Relaxed structures: MgWRh6

One point defect at a time was put into MgWRh6: Rh vacancy (site 1 of 2); W-on-Rh antisite (site 1 of 2); C interstitial. The perfect cell has 32 atoms. Its lattice was held, and the atoms relaxed.

A neutral Rh vacancy (site 1 of 2) in MgWRh6 (P4/mmm), 32-atom cell, relaxed in r2SCAN:
{"group": "Fmmm", "cell": {"a": 10.888, "b": 10.888, "c": 15.237}, "sites": [["Mg", "8c", 0, 0.25, 0.25], ["Mg", "8h", 0, 0.2465, 0], ["Rh", "4b", 0, 0, 0.5], ["Rh", "8e", 0.25, 0.25, 0], ["Rh", "8f", 0.25, 0.25, 0.25], ["Rh", "8i", 0, 0, 0.2486], ["Rh", "32p", 0.1267, 0.1206, 0.1238], ["Rh", "32p", 0.128, 0.1221, 0.3747], ["W", "8d", 0.25, 0, 0.25], ["W", "8g", 0.2471, 0, 0.5]]}

A neutral Rh vacancy (site 1 of 2) in MgWRh6 (P4/mmm), 32-atom cell, relaxed in PBEsol:
{"group": "Fmmm", "cell": {"a": 10.838, "b": 10.838, "c": 15.175}, "sites": [["Mg", "8c", 0, 0.25, 0.25], ["Mg", "8h", 0, 0.2449, 0], ["Rh", "4b", 0, 0, 0.5], ["Rh", "8e", 0.25, 0.25, 0], ["Rh", "8f", 0.25, 0.25, 0.25], ["Rh", "8i", 0, 0, 0.2488], ["Rh", "32p", 0.1267, 0.1208, 0.1242], ["Rh", "32p", 0.1278, 0.1222, 0.375], ["W", "8d", 0.25, 0, 0.25], ["W", "8g", 0.2477, 0, 0.5]]}

A neutral W-on-Rh antisite (site 1 of 2) in MgWRh6 (P4/mmm), 32-atom cell, relaxed in r2SCAN:
{"group": "Fmmm", "cell": {"a": 10.888, "b": 10.888, "c": 15.237}, "sites": [["Mg", "8c", 0, 0.25, 0.25], ["Mg", "8h", 0, 0.2386, 0.5], ["Rh", "4b", 0, 0, 0.5], ["Rh", "8e", 0.25, 0.25, 0], ["Rh", "8f", 0.25, 0.25, 0.25], ["Rh", "8i", 0, 0, 0.2481], ["Rh", "32p", 0.1266, 0.1225, 0.1217], ["Rh", "32p", 0.1289, 0.1221, 0.3735], ["W", "4a", 0, 0, 0], ["W", "8d", 0.25, 0, 0.25], ["W", "8g", 0.2416, 0, 0.5]]}

A neutral W-on-Rh antisite (site 1 of 2) in MgWRh6 (P4/mmm), 32-atom cell, relaxed in PBEsol:
{"group": "Fmmm", "cell": {"a": 10.838, "b": 10.838, "c": 15.175}, "sites": [["Mg", "8c", 0, 0.25, 0.25], ["Mg", "8h", 0, 0.2395, 0.5], ["Rh", "4b", 0, 0, 0.5], ["Rh", "8e", 0.25, 0.25, 0], ["Rh", "8f", 0.25, 0.25, 0.25], ["Rh", "8i", 0, 0, 0.2482], ["Rh", "32p", 0.1268, 0.1226, 0.1221], ["Rh", "32p", 0.1287, 0.1222, 0.3736], ["W", "4a", 0, 0, 0], ["W", "8d", 0.25, 0, 0.25], ["W", "8g", 0.2422, 0, 0.5]]}

A neutral C interstitial in MgWRh6 (P4/mmm), 32-atom cell, relaxed in r2SCAN:
{"group": "Fmmm", "cell": {"a": 10.888, "b": 10.888, "c": 15.237}, "sites": [["C", "4b", 0, 0, 0.5], ["Mg", "16m", 0, 0.2475, 0.1254], ["Rh", "8i", 0, 0, 0.1248], ["Rh", "8i", 0, 0, 0.3703], ["Rh", "16j", 0.25, 0.25, 0.1253], ["Rh", "16o", 0.1276, 0.1209, 0], ["Rh", "16o", 0.1318, 0.1268, 0.5], ["Rh", "32p", 0.1283, 0.1224, 0.2502], ["W", "16n", 0.2439, 0, 0.1279]]}

A neutral C interstitial in MgWRh6 (P4/mmm), 32-atom cell, relaxed in PBEsol:
{"group": "Fmmm", "cell": {"a": 10.838, "b": 10.838, "c": 15.175}, "sites": [["C", "4b", 0, 0, 0.5], ["Mg", "16m", 0, 0.2478, 0.1254], ["Rh", "8i", 0, 0, 0.1249], ["Rh", "8i", 0, 0, 0.3702], ["Rh", "16j", 0.25, 0.25, 0.1254], ["Rh", "16o", 0.1275, 0.121, 0], ["Rh", "16o", 0.1318, 0.127, 0.5], ["Rh", "32p", 0.1283, 0.1225, 0.2501], ["W", "16n", 0.2444, 0, 0.1277]]}
